Relaxed surfaces of Sr9In4H (I4/m)

Miller indices refer to the conventional cell with roughly a = 13.5 Å, c = 5.7 Å. A slab's termination, or an adsorbate's site, needn't be the most stable one. Unless it was free, the lattice is the bulk crystal's, which may come from another functional.

A (100) slab with Sr3H beyond the crystal's formula (H3In8Sr21), relaxed in r2SCAN:
32
Lattice="5.6787 0 0 0 13.4099 0 0 0 31.6121" pbc="T T F"
Sr 0 3.97 7.951
H 0 6.344 9.236
Sr 2.839 6.525 9.261
In 2.839 3.227 9.974
Sr 0 9.031 10.595
Sr 2.839 11.69 10.661
Sr 0 1.328 10.76
Sr 0 5.114 11.551
In 2.839 8.045 12.21
In 0 11.982 12.578
Sr 2.839 1.465 13.318
Sr 2.839 5.259 14.159
Sr 0 8.354 14.277
Sr 2.839 10.963 14.441
In 0 3.214 14.498
Sr 0 0 15.806
H 2.839 0 15.806
In 0 10.196 17.114
Sr 2.839 2.447 17.171
Sr 0 5.056 17.335
Sr 2.839 8.151 17.454
Sr 2.839 11.945 18.294
In 0 1.428 19.034
In 2.839 5.365 19.402
Sr 0 8.296 20.061
Sr 0 12.082 20.853
Sr 2.839 1.719 20.951
Sr 0 4.379 21.017
In 2.839 10.183 21.638
Sr 2.839 6.885 22.351
H 0 7.066 22.376
Sr 0 9.439 23.661

A (100) slab with Sr8H2 beyond the crystal's formula (H6In16Sr44), relaxed in r2SCAN:
66
Lattice="11.3574 0 0 0 13.4099 0 0 0 31.832" pbc="T T F"
Sr 0 7.659 7.649
Sr 3.105 10.671 8.012
Sr 8.252 10.671 8.012
H 2.838 13.023 9.331
H 8.52 13.023 9.331
Sr 0 13.215 9.261
Sr 5.679 13.275 9.444
In 0 9.932 10.032
In 5.679 9.972 10.232
Sr 2.829 2.319 10.682
Sr 8.529 2.319 10.682
Sr 5.679 4.941 10.782
Sr 2.847 7.98 10.826
Sr 8.51 7.98 10.826
Sr 0 4.848 10.89
Sr 2.754 11.81 11.656
Sr 8.603 11.81 11.656
In 0 1.249 12.267
In 5.679 1.384 12.335
In 2.845 5.257 12.724
In 8.513 5.257 12.724
Sr 0 8.139 13.436
Sr 5.679 8.125 13.43
Sr 5.679 11.945 14.174
Sr 0 11.959 14.34
Sr 2.824 1.637 14.371
Sr 8.533 1.637 14.371
Sr 0 4.232 14.596
Sr 5.679 4.252 14.554
In 2.835 9.921 14.613
In 8.522 9.921 14.613
H 0 6.698 15.916
Sr 2.839 6.705 15.916
H 5.679 6.712 15.916
Sr 8.518 6.705 15.916
In 2.844 3.488 17.219
In 8.514 3.488 17.219
Sr 5.679 9.178 17.236
Sr 0 9.158 17.278
Sr 5.679 1.451 17.492
Sr 2.855 11.773 17.461
Sr 8.503 11.773 17.461
Sr 0 1.464 17.658
Sr 0 5.285 18.402
Sr 5.679 5.271 18.396
In 2.834 8.153 19.108
In 8.523 8.153 19.108
In 0 12.026 19.497
In 5.679 12.161 19.565
Sr 2.924 1.6 20.176
Sr 8.433 1.6 20.176
Sr 5.679 8.562 20.942
Sr 2.831 5.43 21.006
Sr 8.526 5.43 21.006
Sr 0 8.469 21.05
Sr 2.85 11.091 21.15
Sr 8.507 11.091 21.15
In 0 3.438 21.6
In 5.679 3.478 21.8
Sr 0 0.135 22.388
H 2.841 0.387 22.501
H 8.516 0.387 22.501
Sr 5.679 0.195 22.571
Sr 2.574 2.739 23.82
Sr 8.784 2.739 23.82
Sr 5.679 5.751 24.183

A (100) slab with In2Sr9H3 beyond the crystal's formula (H6In14Sr36), relaxed in r2SCAN:
56
Lattice="11.3574 0 0 0 13.4099 0 0 0 28.8099" pbc="T T F"
Sr 0 13.132 8.012
H 2.405 0.11 8.113
H 8.953 0.11 8.113
Sr 2.905 2.257 9.133
Sr 8.452 2.257 9.133
Sr 2.69 8.085 9.291
Sr 8.668 8.085 9.291
Sr 0 4.874 9.378
Sr 5.679 4.964 9.413
In 0 10.089 9.373
Sr 3.172 11.999 9.909
Sr 8.185 11.999 9.909
In 5.679 1.258 10.805
In 0 1.526 10.854
In 2.846 5.338 11.203
In 8.512 5.338 11.203
Sr 5.679 8.097 11.949
Sr 0 8.003 12.014
Sr 0 11.914 12.4
Sr 2.852 1.644 12.87
Sr 8.505 1.644 12.87
In 2.861 9.96 12.973
In 8.496 9.96 12.973
Sr 5.679 12.049 12.95
Sr 5.679 4.17 13.089
Sr 0 4.258 13.078
H 0 6.694 14.434
Sr 2.839 6.705 14.405
H 5.679 6.716 14.376
Sr 8.518 6.705 14.405
Sr 0 9.24 15.721
Sr 5.679 9.152 15.732
In 2.818 3.45 15.837
In 8.54 3.45 15.837
Sr 0 1.361 15.859
Sr 2.826 11.766 15.94
Sr 8.531 11.766 15.94
Sr 5.679 1.496 16.409
Sr 5.679 5.407 16.796
Sr 0 5.313 16.861
In 2.833 8.071 17.607
In 8.524 8.071 17.607
In 5.679 11.884 17.956
In 0 12.152 18.005
Sr 2.507 1.411 18.9
Sr 8.851 1.411 18.9
In 5.679 3.321 19.437
Sr 0 8.446 19.397
Sr 5.679 8.535 19.431
Sr 2.989 5.325 19.519
Sr 8.368 5.325 19.519
Sr 2.773 11.153 19.677
Sr 8.584 11.153 19.677
H 3.274 13.3 20.697
H 8.083 13.3 20.697
Sr 5.679 0.278 20.798

A (100) slab with Sr4H2 beyond the crystal's formula (H6In16Sr40), relaxed in r2SCAN:
62
Lattice="5.6787 0 0 0 26.8197 0 0 0 31.6121" pbc="T T F"
Sr 0 17.433 7.984
Sr 2.839 6.418 9.168
H 0 6.789 9.345
H 0 19.758 9.318
Sr 2.839 19.961 9.334
In 2.839 16.64 9.98
Sr 0 9.06 10.457
Sr 0 1.521 10.607
Sr 2.839 11.721 10.646
In 2.839 3.407 10.714
Sr 0 14.731 10.734
Sr 0 22.459 10.735
Sr 2.839 25.124 10.702
Sr 0 5.297 11.428
Sr 0 18.512 11.612
In 2.839 8.085 12.093
In 2.839 21.427 12.3
In 0 11.972 12.553
In 0 25.522 12.58
Sr 2.839 14.908 13.318
Sr 2.839 1.314 13.359
Sr 2.839 5.216 13.977
Sr 0 8.402 14.177
Sr 2.839 18.669 14.251
In 0 3.223 14.434
Sr 2.839 10.993 14.422
Sr 0 21.691 14.396
Sr 2.839 24.319 14.43
In 0 16.636 14.561
Sr 0 0 15.806
H 2.839 0 15.806
Sr 0 13.41 15.806
H 2.839 13.41 15.806
In 0 10.183 17.051
Sr 2.839 2.501 17.182
Sr 0 5.129 17.216
Sr 2.839 15.827 17.19
In 0 23.597 17.178
Sr 2.839 8.151 17.361
Sr 0 18.418 17.435
Sr 2.839 21.603 17.635
Sr 2.839 11.912 18.295
Sr 2.839 25.506 18.253
In 0 1.297 19.032
In 0 14.848 19.06
In 2.839 5.393 19.312
In 2.839 18.735 19.519
Sr 0 8.307 20
Sr 0 21.523 20.185
Sr 2.839 1.696 20.91
Sr 0 4.361 20.877
Sr 0 12.088 20.878
In 2.839 23.413 20.898
Sr 2.839 15.099 20.967
Sr 0 25.299 21.005
Sr 0 17.76 21.155
In 2.839 10.18 21.633
Sr 2.839 6.859 22.278
H 0 7.062 22.294
H 0 20.03 22.267
Sr 2.839 20.401 22.444
Sr 0 9.386 23.628

A (100) slab with In2Sr13H3 beyond the crystal's formula (H6In14Sr40), relaxed in r2SCAN:
60
Lattice="11.3574 0 0 0 13.4099 0 0 0 31.6121" pbc="T T F"
Sr 11.084 4.155 7.965
Sr 7.947 6.462 9.029
H 0.481 6.179 9.388
Sr 3.027 6.106 9.55
H 5.539 6.644 9.66
Sr 5.726 1.428 10.087
In 8.611 3.307 10.164
Sr 0.016 8.784 10.377
Sr 8.591 11.642 10.64
Sr 5.591 9.044 10.666
Sr 2.726 11.582 10.678
Sr 0.013 1.431 11.078
Sr 11.061 5.264 11.609
Sr 5.964 5.113 11.737
In 8.507 7.922 12.118
In 2.788 8.022 12.256
In 5.652 12.255 12.363
In 11.334 11.891 12.601
Sr 8.262 1.472 13.233
Sr 3.111 1.4 13.348
Sr 2.757 5.211 14.104
Sr 11.308 8.506 14.21
Sr 5.684 8.19 14.256
In 0.041 3.128 14.409
Sr 8.626 5.261 14.395
Sr 2.939 10.976 14.401
Sr 8.386 10.968 14.396
In 5.674 3.327 14.64
Sr 0 0 15.806
H 3.025 0.017 15.755
Sr 5.679 0 15.806
H 8.332 13.393 15.857
In 5.684 10.083 16.972
Sr 2.971 2.442 17.216
Sr 8.418 2.434 17.211
Sr 2.731 8.149 17.218
In 11.317 10.281 17.203
Sr 0.049 4.904 17.402
Sr 5.674 5.22 17.357
Sr 8.6 8.199 17.508
Sr 8.247 12.01 18.264
Sr 3.095 11.938 18.38
In 0.023 1.519 19.011
In 5.705 1.155 19.249
In 8.569 5.388 19.356
In 2.85 5.487 19.494
Sr 5.394 8.297 19.876
Sr 0.297 8.146 20.003
Sr 11.344 11.979 20.534
Sr 8.632 1.828 20.934
Sr 5.766 4.366 20.946
Sr 2.766 1.768 20.972
Sr 11.341 4.626 21.235
In 2.746 10.103 21.448
Sr 5.631 11.982 21.525
H 5.819 6.766 21.952
Sr 8.33 7.303 22.063
H 10.877 7.231 22.224
Sr 3.41 6.948 22.583
Sr 0.273 9.254 23.647

A (100) slab with Sr9H3 beyond the crystal's formula (H6In12Sr36), relaxed in r2SCAN:
54
Lattice="11.3574 0 0 0 13.4099 0 0 0 28.8099" pbc="T T F"
H 2.354 13.041 8.223
H 9.003 13.041 8.223
Sr 0 12.43 8.45
Sr 2.813 1.953 8.995
Sr 8.544 1.953 8.995
Sr 2.813 7.935 9.207
Sr 8.545 7.935 9.207
Sr 0 4.711 9.391
Sr 5.679 4.682 9.483
Sr 3.467 11.863 10.105
Sr 7.891 11.863 10.105
In 5.679 1.175 10.769
In 0 1.363 10.857
In 2.833 5.271 11.18
In 8.525 5.271 11.18
Sr 0 8.064 11.899
Sr 5.679 8.114 11.93
Sr 0 11.883 12.539
Sr 2.867 1.675 12.757
Sr 8.49 1.675 12.757
Sr 0 4.271 13.07
In 2.852 9.941 13.05
In 8.505 9.941 13.05
Sr 5.679 4.217 13.175
Sr 5.679 12.076 13.195
H 0 6.718 14.378
Sr 2.839 6.705 14.405
H 5.679 6.692 14.432
Sr 8.518 6.705 14.405
Sr 0 1.334 15.615
Sr 0 9.192 15.635
Sr 5.679 9.139 15.74
In 2.826 3.469 15.76
In 8.531 3.469 15.76
Sr 2.811 11.735 16.053
Sr 8.546 11.735 16.053
Sr 5.679 1.526 16.271
Sr 0 5.296 16.88
Sr 5.679 5.346 16.911
In 2.846 8.138 17.629
In 8.512 8.138 17.629
In 5.679 12.047 17.953
In 0 12.235 18.04
Sr 2.212 1.547 18.705
Sr 9.145 1.547 18.705
Sr 0 8.728 19.327
Sr 5.679 8.699 19.419
Sr 2.866 5.475 19.603
Sr 8.491 5.475 19.603
Sr 2.866 11.457 19.815
Sr 8.492 11.457 19.815
Sr 5.679 0.98 20.36
H 3.324 0.369 20.587
H 8.033 0.369 20.587

A (100) slab with H2 beyond the crystal's formula (H6In16Sr36), relaxed in r2SCAN:
58
Lattice="11.3574 0 0 0 13.4099 0 0 0 28.8099" pbc="T T F"
Sr 0 13.266 7.914
H 2.381 0.293 8.03
H 8.976 0.293 8.03
Sr 2.911 2.391 9.157
Sr 8.446 2.391 9.157
Sr 0 4.988 9.35
Sr 5.679 5.213 9.361
Sr 2.748 8.231 9.387
Sr 8.609 8.231 9.387
In 0 10.207 9.411
In 5.679 9.944 9.551
Sr 3.076 12.135 9.818
Sr 8.281 12.135 9.818
In 5.679 1.378 10.84
In 0 1.533 10.817
In 2.834 5.349 11.212
In 8.523 5.349 11.212
Sr 0 8.021 12.015
Sr 5.679 7.957 12.082
Sr 0 11.965 12.436
Sr 5.679 11.925 12.647
Sr 2.829 1.621 12.915
Sr 8.528 1.621 12.915
In 2.842 9.966 12.949
In 8.516 9.966 12.949
Sr 0 4.226 13.047
Sr 5.679 4.159 13.047
H 0 6.722 14.393
Sr 2.839 6.705 14.405
H 5.679 6.688 14.417
Sr 8.518 6.705 14.405
Sr 5.679 9.184 15.763
Sr 0 9.251 15.763
In 2.837 3.443 15.861
In 8.52 3.443 15.861
Sr 2.85 11.788 15.895
Sr 8.508 11.788 15.895
Sr 0 1.485 16.163
Sr 5.679 1.445 16.374
Sr 0 5.453 16.728
Sr 5.679 5.389 16.795
In 2.844 8.061 17.598
In 8.513 8.061 17.598
In 5.679 11.877 17.993
In 0 12.031 17.97
Sr 2.602 1.274 18.992
Sr 8.755 1.274 18.992
In 0 3.466 19.259
In 5.679 3.203 19.399
Sr 2.93 5.179 19.422
Sr 8.427 5.179 19.422
Sr 0 8.197 19.448
Sr 5.679 8.422 19.46
Sr 2.767 11.019 19.653
Sr 8.59 11.019 19.653
H 3.298 13.116 20.78
H 8.06 13.116 20.78
Sr 5.679 0.144 20.896

A (100) slab with Sr5H beyond the crystal's formula (H3In8Sr23), relaxed in r2SCAN:
34
Lattice="5.6787 0 0 0 13.4099 0 0 0 31.832" pbc="T T F"
Sr 0 7.495 7.576
Sr 2.839 10.657 7.948
H 2.839 12.981 9.362
Sr 0 13.167 9.382
In 0 9.853 10.02
Sr 2.839 2.249 10.613
Sr 2.839 7.836 10.685
Sr 0 4.759 10.918
Sr 2.839 11.699 11.657
In 0 1.292 12.283
In 2.839 5.21 12.764
Sr 0 8.112 13.375
Sr 2.839 1.617 14.321
Sr 0 11.95 14.269
Sr 0 4.228 14.629
In 2.839 9.922 14.657
H 0 6.705 15.916
Sr 2.839 6.705 15.916
In 2.839 3.488 17.175
Sr 0 9.182 17.203
Sr 2.839 11.793 17.511
Sr 0 1.46 17.563
Sr 0 5.298 18.457
In 2.839 8.2 19.068
In 0 12.118 19.549
Sr 2.839 1.71 20.175
Sr 0 8.651 20.914
Sr 2.839 5.574 21.147
Sr 2.839 11.161 21.219
In 0 3.557 21.812
Sr 0 0.243 22.45
H 2.839 0.429 22.47
Sr 2.839 2.753 23.884
Sr 0 5.914 24.256

A (100) slab with Sr12H2 beyond the crystal's formula (H6In16Sr48), relaxed in r2SCAN:
70
Lattice="11.3574 0 0 0 13.4099 0 0 0 32.1265" pbc="T T F"
Sr 0 11.258 7.635
Sr 3.231 0.933 7.732
Sr 8.127 0.933 7.732
Sr 0 4.06 8.069
Sr 5.679 4.253 8.171
H 5.679 6.562 9.494
Sr 2.64 6.71 9.506
Sr 8.717 6.71 9.506
H 0 6.272 9.613
In 2.836 3.338 10.136
In 8.521 3.338 10.136
Sr 0 1.127 10.536
Sr 5.679 9.001 10.789
Sr 0 9.057 11.042
Sr 2.864 11.555 10.966
Sr 8.493 11.555 10.966
Sr 5.679 1.434 11.076
Sr 0 4.974 11.827
Sr 5.679 5.249 11.794
In 2.889 8.031 12.539
In 8.469 8.031 12.539
In 0 12.084 12.843
In 5.679 12.011 12.887
Sr 2.691 1.433 13.493
Sr 8.667 1.433 13.493
Sr 2.88 5.233 14.435
Sr 8.477 5.233 14.435
Sr 0 8.246 14.548
In 5.679 3.148 14.646
Sr 5.679 8.446 14.558
Sr 2.784 10.974 14.73
Sr 8.574 10.974 14.73
In 0 3.258 14.834
Sr 0 0 16.063
H 2.739 0 16.063
Sr 5.679 0 16.063
H 8.619 0 16.063
In 0 10.151 17.292
Sr 2.784 2.436 17.396
Sr 8.574 2.436 17.396
In 5.679 10.262 17.48
Sr 5.679 4.964 17.568
Sr 0 5.164 17.579
Sr 2.88 8.177 17.691
Sr 8.477 8.177 17.691
Sr 2.691 11.977 18.634
Sr 8.667 11.977 18.634
In 5.679 1.399 19.24
In 0 1.326 19.283
In 2.889 5.379 19.587
In 8.469 5.379 19.587
Sr 5.679 8.161 20.332
Sr 0 8.436 20.299
Sr 0 4.353 21.085
Sr 5.679 11.976 21.051
Sr 2.864 1.855 21.161
Sr 8.493 1.855 21.161
Sr 5.679 4.409 21.337
Sr 0 12.283 21.591
In 2.836 10.072 21.99
In 8.521 10.072 21.99
H 0 7.137 22.513
Sr 2.64 6.7 22.621
Sr 8.717 6.7 22.621
H 5.679 6.848 22.632
Sr 5.679 9.157 23.955
Sr 0 9.35 24.058
Sr 3.231 12.477 24.395
Sr 8.127 12.477 24.395
Sr 0 2.152 24.491

A (100) slab with In2Sr15H3 beyond the crystal's formula (H6In14Sr42), relaxed in r2SCAN:
62
Lattice="11.3574 0 0 0 13.4099 0 0 0 31.6121" pbc="T T F"
Sr 0.636 4.422 7.697
Sr 5.043 4.422 7.697
Sr 8.518 6.366 9.245
Sr 2.839 6.996 9.247
H 0.213 6.566 9.336
H 5.466 6.566 9.336
In 2.839 3.473 10.169
Sr 5.719 9.104 10.649
Sr 11.317 9.104 10.649
Sr 2.839 11.795 10.609
Sr 8.518 11.706 10.68
Sr 5.707 1.568 10.774
Sr 11.329 1.568 10.774
Sr 0.225 5.345 11.6
Sr 5.453 5.345 11.6
In 8.518 7.986 12.188
In 2.839 8.062 12.338
In 5.689 12.136 12.526
In 11.347 12.136 12.526
Sr 2.839 1.458 13.323
Sr 8.518 1.346 13.466
Sr 8.518 5.212 14.12
Sr 2.839 5.243 14.268
Sr 5.683 8.371 14.338
Sr 11.353 8.371 14.338
In 5.697 3.216 14.401
In 11.339 3.216 14.401
Sr 8.518 10.949 14.387
Sr 2.839 10.982 14.366
Sr 0 0 15.806
H 2.839 0.019 15.818
Sr 5.679 0 15.806
H 8.518 13.391 15.795
Sr 8.518 2.428 17.246
Sr 2.839 2.461 17.225
In 0.018 10.194 17.212
In 5.661 10.194 17.212
Sr 0.004 5.039 17.275
Sr 5.675 5.039 17.275
Sr 8.518 8.166 17.344
Sr 2.839 8.198 17.492
Sr 2.839 12.064 18.147
Sr 8.518 11.952 18.29
In 0.01 1.274 19.086
In 5.668 1.274 19.086
In 8.518 5.348 19.274
In 2.839 5.424 19.425
Sr 5.904 8.065 20.012
Sr 11.132 8.065 20.012
Sr 0.028 11.842 20.838
Sr 5.65 11.842 20.838
Sr 2.839 1.703 20.932
Sr 8.518 1.614 21.003
Sr 0.04 4.305 20.963
Sr 5.639 4.305 20.963
In 8.518 9.937 21.443
H 5.891 6.844 22.277
H 11.145 6.844 22.277
Sr 8.518 6.414 22.365
Sr 2.839 7.044 22.367
Sr 6.314 8.987 23.915
Sr 10.722 8.987 23.915
